Relaxed structures from a DFT study of gaseous ZnCpEt; name: (cyclopentadienyl)(ethyl)zinc

They can include metastable forms and fragments. An ion may have rearranged or come apart. Learned potentials proposed many of the starting structures.

The neutral form of ZnCpEt (7 C, 10 H and 1 Zn atoms, singlet), relaxed in ωB97X-D3(BJ):
18
pbc="F F F"
Zn 0.29 0.152 -0.19
C -0.519 1.181 1.68
C 0.235 2.124 0.923
C -0.413 2.296 -0.336
C -1.566 1.459 -0.355
C -1.631 0.771 0.891
H -0.29 0.841 2.69
H 1.137 2.639 1.255
H -0.093 2.965 -1.135
H -2.28 1.37 -1.174
H -2.405 0.064 1.192
C 0.737 -2.728 -0.568
C 1.318 -1.348 -0.909
H 0.683 -2.892 0.521
H -0.287 -2.848 -0.96
H 1.343 -3.549 -0.99
H 2.352 -1.27 -0.532
H 1.388 -1.226 -2.003

The anion of ZnCpEt (7 C, 10 H and 1 Zn atoms, charge -1, doublet), relaxed in ωB97X-D3(BJ):
18
pbc="F F F"
Zn -1.254 -0.642 -0.82
C -0.872 0.629 1.486
C 0.379 1.201 1.187
C 0.232 2.029 0.047
C -1.111 1.978 -0.373
C -1.816 1.1 0.515
H -1.097 -0.046 2.317
H 1.317 0.996 1.71
H 1.037 2.573 -0.455
H -1.552 2.519 -1.215
H -2.9 0.982 0.569
C 1.178 -2.278 -0.24
C 0.62 -1.283 -1.265
H 1.242 -1.816 0.76
H 0.53 -3.168 -0.139
H 2.194 -2.649 -0.492
H 1.266 -0.388 -1.318
H 0.608 -1.737 -2.273
